Relaxed structures: amorphous Bi50La50 oxide

A learned potential made each cell by melting and quenching, and DFT then relaxed it at 0 K.

A cell of the glass, with its volume free (Bi20La20O60), relaxed in r2SCAN+rVV10:
100
Lattice="12.0279 0 0 0 12.0279 0 0 0 12.0279" pbc="T T T"
Bi 9.202 3.231 0.195
O 2.432 8.408 0.274
O 1.5 1.71 0.687
La 6.774 0.294 0.925
O 5.171 4.181 0.932
O 6.65 8.553 0.904
O 11.647 11.702 0.974
O 9.872 8.255 1.061
Bi 6.252 6.354 1.212
La 4.398 9.361 1.346
Bi 0.713 3.597 1.403
O 2.338 10.906 1.427
O 4.478 0.962 1.469
O 0.313 6.747 1.53
La 0.325 9.173 1.453
O 8.429 10.781 1.552
O 4.293 6.944 1.755
Bi 10.358 6.377 2.145
O 7.974 1.816 2.24
O 11.356 2.369 2.436
Bi 1.039 0.292 2.465
La 9.863 0.24 2.734
La 4.443 2.945 2.803
O 2.255 3.357 3.043
La 8.181 8.932 3.012
O 5.616 10.562 3.085
O 6.983 6.889 3.237
O 11.728 10.645 3.188
Bi 1.583 6.351 3.615
O 11.713 5.231 3.655
O 1.131 8.386 3.684
Bi 8.238 3.357 3.768
O 10.15 7.647 3.857
O 6.225 3.891 4.208
Bi 3.976 11.527 4.171
O 9.142 10.651 4.545
O 4.763 1.363 4.668
O 11.201 0.969 4.808
Bi 0.229 2.815 4.863
O 8.135 1.679 5.004
La 11.587 9.645 5.18
La 6.474 6.188 5.397
Bi 7.115 10.849 5.493
La 10.689 6.038 5.642
O 8.51 5.187 5.692
O 1.226 6.165 5.824
O 7.181 8.703 5.804
O 1.856 10.813 5.755
O 4.702 10.647 6.013
Bi 3.353 4.762 6.33
La 6.196 2.23 6.423
O 10.854 3.604 6.4
Bi 3.129 9.141 6.383
La 9.752 0.923 6.607
O 4.191 6.706 6.565
O 1.201 2.129 6.774
O 10.939 7.95 6.976
O 5.337 4.251 7.083
O 11.12 10.982 7.107
O 7.742 11.452 7.473
O 8.165 2.55 7.642
La 1.172 11.959 7.687
O 7.212 6.533 7.771
Bi 8.187 8.414 7.875
O 1.229 9.144 7.964
La 8.735 4.657 8.104
O 2.417 4.679 8.181
La 1.084 6.696 8.188
Bi 0.14 3.19 8.396
O 4.013 9.167 8.358
O 5.763 1.348 8.683
O 10.757 1.495 8.743
O 10.955 5.588 8.73
Bi 11.169 9.488 8.741
Bi 3.526 2.034 8.766
La 5.05 7.071 8.881
O 3.279 11.896 8.908
La 5.544 10.982 9.035
O 6.668 8.859 9.312
O 1.445 1.792 9.538
La 8.075 1.323 9.653
O 2.773 7.144 9.805
O 0.426 10.926 9.906
O 9.055 7.567 9.977
La 2.383 9.522 10.144
O 0.052 7.891 10.209
O 8.57 3.855 10.261
Bi 10.639 6.409 10.688
O 7.299 11.361 10.747
O 3.926 2.457 10.822
Bi 5.632 3.735 10.967
La 11.717 0.979 11.06
O 5.029 6.504 11.181
O 4.453 10.522 11.331
La 8.195 9.318 11.455
O 6.843 2.166 11.557
O 11.27 3.399 11.593
O 9.409 1.21 11.712
Bi 3.21 0.474 11.886
Bi 3 6.393 11.899

A cell of the glass, with its volume free (Bi20La20O60), relaxed in r2SCAN+rVV10:
100
Lattice="12.3836 0 0 0 12.3836 0 0 0 12.3836" pbc="T T T"
Bi 2.805 0.839 0.134
O 1.267 8.49 0.148
O 3.75 4.997 0.633
La 12.371 3.204 0.711
O 11.439 10.072 0.807
La 8.798 1.73 0.891
O 4.477 12.322 1.228
O 1.986 2.059 1.669
Bi 9.276 5.268 1.829
O 1.763 10.993 1.751
O 5.354 3.032 1.91
O 1.181 5.061 1.968
O 11.078 0.87 2.094
Bi 5.58 7.284 2.116
Bi 0.592 9.215 2.139
Bi 10.258 11.299 2.074
O 7.192 6.008 2.247
Bi 3.081 4.142 2.446
O 8.291 3.522 2.543
O 10.96 3.757 2.511
Bi 3.723 10.614 2.534
O 8.058 0.555 2.87
La 5.7 0.941 3.026
O 4.365 5.908 3.231
O 10.011 6.344 3.446
O 11.802 10.727 3.476
La 0.932 0.323 3.789
La 12.103 5.443 3.81
O 2.409 9.261 3.837
O 3.492 12.228 3.856
La 6.489 4.393 3.999
O 5.86 8.175 3.966
La 9.827 2.184 4.126
Bi 8.014 10.923 4.611
O 5.946 11.322 4.581
O 5.721 2.337 4.915
O 1.545 2.163 5.039
La 3.54 7.486 4.955
O 1.407 6.435 5.064
O 11.309 0.974 5.442
O 8.265 3.508 5.428
Bi 0.561 9.472 5.503
O 11.276 4.04 5.573
O 8.452 0.306 5.682
O 1.358 11.405 5.728
O 6.026 5.583 5.949
Bi 4.333 11.102 6.014
Bi 3.438 2.129 6.171
La 6.779 7.78 6.271
O 8.442 9.738 6.388
O 4.916 9.124 6.569
La 7.078 1.833 6.831
Bi 9.554 4.574 6.809
La 0.12 2.471 6.867
O 3.556 6.618 7.043
O 1.985 8.919 6.99
O 2.575 3.808 7.128
O 11.634 10.263 7.166
La 1.374 5.976 7.303
La 10.174 12.181 7.254
O 5.616 12.211 7.387
O 9.638 2.61 7.646
O 8.452 6.996 7.735
O 2.729 0.811 7.877
La 4.905 4.924 7.942
O 11.596 6.792 7.871
La 10.094 8.633 7.916
O 5.078 2.473 7.986
La 1.351 11.129 8.219
O 12.068 0.691 8.408
O 5.859 7.106 8.59
O 0.177 4.179 8.677
La 3.813 8.344 8.651
O 8.396 0.62 9.022
Bi 4.509 0.557 9.066
O 7.072 4.424 9.061
O 3.555 10.778 9.26
O 10.011 10.655 9.443
O 9.633 5.032 9.476
O 2.847 5.637 9.583
Bi 7.688 6.397 9.603
O 1.437 8.977 9.837
Bi 1.912 3.589 9.876
Bi 11.431 5.958 9.858
La 8.771 2.881 9.959
O 10.224 7.852 10.17
Bi 8.25 11.37 10.348
Bi 11.64 0.682 10.538
O 0.532 11.39 10.579
La 11.726 9.406 11.024
O 3.894 8.2 11.12
O 0.863 1.845 11.219
Bi 2.682 9.923 11.31
O 0.936 4.64 11.449
O 3.99 2.34 11.533
O 7.24 2.317 11.722
O 10.279 2.827 11.826
La 2.408 6.449 11.835
O 9.296 12.079 12.013
Bi 5.51 3.624 12.255

A cell of the glass, with its volume free (Bi20La20O60), relaxed in r2SCAN+rVV10:
100
Lattice="12.1857 0 0 0 12.1857 0 0 0 12.1857" pbc="T T T"
O 5.238 11.017 0.033
Bi 5.721 4.992 0.055
O 11.857 8.16 0.154
La 5.227 8.667 0.176
La 8.367 1.216 0.316
O 10.728 1.498 0.494
O 7.309 3.713 0.5
O 3.6 1.331 0.586
Bi 9.964 8.75 1.04
O 1.035 11.028 1.075
O 6.116 6.7 1.179
O 0.553 3.294 1.522
O 4.669 4.083 1.613
Bi 9.036 4.698 1.652
O 6.921 9.458 1.717
La 1.391 8.899 1.801
O 6.799 0.803 1.891
O 9.25 7.004 1.997
La 2.671 2.709 2.218
O 3.794 9.469 2.178
Bi 5.715 11.15 2.177
O 8.804 2.559 2.519
Bi 3.606 6.301 2.719
La 11.115 2.185 2.825
O 11.582 8.565 2.989
La 6.361 2.807 3.111
O 7.587 5.008 3.22
La 7.312 7.613 3.329
O 10.544 4.348 3.509
O 2.932 4.628 3.68
O 4.227 1.99 3.908
Bi 11.792 6.055 3.859
O 2.232 7.584 3.911
O 5.061 6.932 4.087
O 1.265 2.02 4.233
La 4.009 9.207 4.549
O 6.218 9.729 4.479
Bi 10.81 9.838 4.554
O 9.041 8.726 4.804
O 10.871 1.073 5.038
Bi 0.605 0.262 5.196
La 8.701 4.43 5.231
Bi 4.385 0.339 5.28
O 6.458 0.901 5.349
O 0.762 5.157 5.467
O 10.457 6.066 5.528
O 6.309 3.77 5.637
La 2.648 3.54 5.684
O 7.757 6.478 5.843
O 11.802 8.548 5.906
Bi 7.302 10.599 6.189
La 5.465 6.049 6.423
La 1.683 7.332 6.406
O 2.419 9.933 6.364
O 4.36 8.109 6.622
Bi 9.436 7.631 6.665
O 10.288 10.723 6.7
O 3.636 1.551 6.789
O 3.244 5.434 6.867
O 8.621 2.781 6.996
Bi 6.597 2.134 7.114
O 5.359 11.062 7.067
Bi 11.701 4.498 7.211
O 0.461 0.506 7.277
La 10.057 0.873 7.481
O 7.42 8.833 7.57
O 7.784 0.132 7.927
O 1.38 3.487 7.863
Bi 12.008 10.248 7.9
Bi 3.756 9.585 7.979
O 0.307 6.2 8.118
O 9.686 5.49 8.441
O 2.507 7.846 8.71
La 2.138 1.418 8.8
O 5.552 6.199 8.785
O 10.633 2.606 9.215
La 2.557 5.248 9.17
O 10.906 8.804 9.168
Bi 7.079 7.522 9.276
O 10.822 11.508 9.304
Bi 8.957 3.811 9.518
La 6.194 11.517 9.54
Bi 9.243 10.016 9.932
O 4.111 0.415 9.962
O 3.343 3.219 9.956
O 5.945 9.079 10.117
O 1.427 10.594 10.082
La 11.006 6.577 10.287
Bi 1.341 8.509 10.443
O 6.903 1.149 10.666
O 0.8 5.312 10.746
O 1.057 1.217 10.863
Bi 4.804 2.096 11.153
O 10.041 4.602 11.206
O 9.202 8.187 11.232
La 12.124 3.243 11.466
La 11.702 11.832 11.571
O 9.383 11.201 11.726
O 2.855 8.769 11.871
La 2.91 11.48 11.886

A cell of the glass, with its volume free (Bi20La20O60), relaxed in r2SCAN+rVV10:
100
Lattice="12.4064 0 0 0 12.4064 0 0 0 12.4064" pbc="T T T"
O 3.545 7.914 0.13
O 0.701 3.723 0.157
La 3.37 10.299 0.233
La 5.628 0.671 0.626
La 11.352 5.59 0.679
O 6.883 5.345 0.846
O 5.714 10.412 0.761
O 3.135 0.198 0.933
O 3.239 5.45 1.03
La 5.765 7.336 1.034
O 11.708 12.155 1.002
O 1.159 9.855 1.116
La 9.214 8.71 1.164
O 10.278 3.505 1.258
Bi 5.588 3.852 1.764
Bi 1.996 3.973 1.775
La 1.677 7.501 1.779
O 11.405 7.864 1.842
La 9.352 0.075 1.881
O 7.398 2.585 2.031
O 7.085 12.203 2.432
O 0.625 5.422 2.468
O 7.431 8.391 2.538
O 4.764 1.743 2.658
O 9.564 6.035 2.75
O 3.796 10.203 2.76
O 9.838 10.381 2.876
Bi 5.975 10.388 3.012
La 12.355 10.303 3.139
La 3.125 0.146 3.363
La 8.98 3.846 3.354
O 4.971 7.157 3.452
O 10.009 1.588 3.582
Bi 11.971 2.296 3.742
O 0.265 0.245 3.789
O 6.668 4.697 3.751
O 1.186 8.461 3.756
Bi 11.228 6.75 3.99
La 6.434 1.502 4.21
La 7.392 6.923 4.299
Bi 4.398 5.375 4.517
O 11.078 4.449 4.691
O 1.922 10.92 4.749
O 5.133 11.951 4.663
La 3.129 9.006 4.947
O 9.555 7.755 5.022
La 9.094 10.005 5.048
O 2.444 1.288 5.346
O 8.154 2.798 5.549
O 2.945 6.681 5.502
O 8.014 12.142 5.479
O 11.379 10.307 5.623
O 5.123 3.03 5.705
O 6.923 8.925 5.738
O 11.999 2.074 5.831
Bi 0.843 12.373 5.841
O 5.721 5.967 6.107
Bi 9.024 1.218 6.606
Bi 11.9 4.204 6.663
O 12.294 6.428 6.659
O 1.606 4.238 6.755
O 1.573 8.766 6.941
Bi 6.426 4.059 6.977
La 5.907 11.64 6.971
O 4.393 9.48 7.204
La 3.201 2.379 7.256
Bi 1.9 6.475 7.307
Bi 11.963 9.165 7.355
Bi 6.122 8.317 7.589
O 7.372 1.059 7.885
O 4.59 0.666 7.978
O 4.911 3.632 8.436
O 7.029 10.007 8.496
O 0.123 10.864 8.495
Bi 12.095 0.618 8.766
O 1.658 1.264 9.032
Bi 2.834 10.039 9
Bi 9.758 4.251 9.362
La 5.919 1.856 9.665
O 2.052 8.227 9.752
O 10.998 2.649 9.879
O 7.99 3.276 9.892
O 4.437 9.81 10.412
Bi 9.075 12.332 10.657
O 11.673 0.13 10.761
O 4.29 0.61 10.9
La 6.665 9.995 10.924
O 6.975 12.404 11.004
Bi 2.602 6.641 11.094
O 1.771 11.284 11.051
Bi 2.343 0.943 11.338
O 9.93 5.102 11.259
Bi 12.235 10.677 11.928
O 5.873 2.81 12.142
O 0.775 6.779 12.06
O 7.432 8.167 12.095
O 9.146 10.765 12.124
O 9.232 1.334 12.192
La 11.54 2.078 12.18
La 8.179 3.64 12.238

A cell of the glass, with its volume free (Bi20La20O60), relaxed in r2SCAN+rVV10:
100
Lattice="12.1123 0 0 0 12.1123 0 0 0 12.1123" pbc="T T T"
O 11.073 12.057 0.1
O 11.598 6.727 0.15
O 2.861 11.202 0.305
La 7.681 6.387 0.59
Bi 4.345 4.243 0.914
O 1.757 4.509 1
O 5.907 10.26 1.092
La 4.477 8.452 1.425
Bi 1.028 6.374 1.612
O 10.482 2.484 1.815
Bi 8.388 3.126 1.778
O 4.415 6.098 1.96
O 2.898 1.622 2.054
Bi 7.705 9.624 2.058
O 11.743 10.266 2.13
Bi 10.659 0.141 2.157
O 5.655 3.557 2.427
O 6.707 7.77 2.426
O 8.337 5.025 2.682
La 2.223 11.334 2.682
La 1.006 3.063 2.776
O 2.807 9.056 2.977
O 0.272 0.795 3.118
O 0.184 5.458 3.314
O 9.574 8.362 3.52
La 6.187 5.619 3.681
La 4.517 1.986 3.872
O 7.408 10.521 3.917
Bi 11.638 9.199 4.017
O 4.162 11.815 4.135
Bi 9.85 6.209 4.334
O 2.453 2.928 4.538
Bi 2.791 7.348 4.543
O 7.085 2.141 4.573
Bi 8.473 0.525 4.907
O 1.159 10.858 4.87
O 10.498 10.797 5.065
O 7.858 6.396 5.201
O 5.221 4.556 5.424
Bi 5.335 10.671 5.495
Bi 11.946 0.176 5.705
O 1.168 8.133 5.663
La 8.476 9.228 5.698
O 4.082 8.576 5.756
O 10.303 7.646 6.131
O 10.439 4.923 6.337
O 2.604 5.965 6.287
O 4.901 2.039 6.367
Bi 6.7 3.155 6.429
O 7.313 11.669 6.362
O 9.61 1.335 6.572
La 3.143 3.789 6.592
La 0.37 6.173 6.884
La 2.22 9.961 6.887
Bi 5.232 7.123 7.23
O 7.022 8.242 7.24
O 4.167 11.193 7.224
La 8.528 6.07 7.498
O 0.378 11.375 7.546
La 10.761 3.113 7.829
O 0.939 3.909 7.782
O 9.144 10.134 7.931
Bi 10.886 8.937 8.211
O 7 1.948 8.318
La 8.699 0.214 8.649
La 4.779 1.02 8.604
O 3.555 3.083 8.833
O 6.369 5.767 8.834
O 9.056 4.275 8.91
O 9.343 7.626 9.018
O 4.842 8.217 9.006
O 11.816 6.767 9.063
O 2.009 9.363 9.146
O 10.853 1.161 9.261
O 2.38 6.115 9.385
O 2.936 0.017 9.798
Bi 1.78 3.998 9.829
La 7.51 8.949 9.831
O 6.116 11.201 9.905
La 0.555 11.819 9.89
La 7.156 3.438 10.214
O 11.565 4.071 10.166
O 11.502 9.708 10.177
Bi 4.776 6.459 10.392
Bi 1.378 7.723 10.414
La 3.963 10.1 10.362
Bi 10.428 5.882 10.533
O 8.452 1.492 10.822
O 8.591 10.706 10.937
O 5.577 1.695 10.958
O 1.014 1.679 11.241
La 10.711 2.235 11.409
O 6.114 7.748 11.465
O 3.334 8.073 11.534
Bi 6.962 0.071 11.663
O 6.041 4.882 11.831
O 8.859 7.988 11.765
Bi 3.052 1.176 11.86
O 8.823 4.137 12.063
La 10.433 9.602 12.106
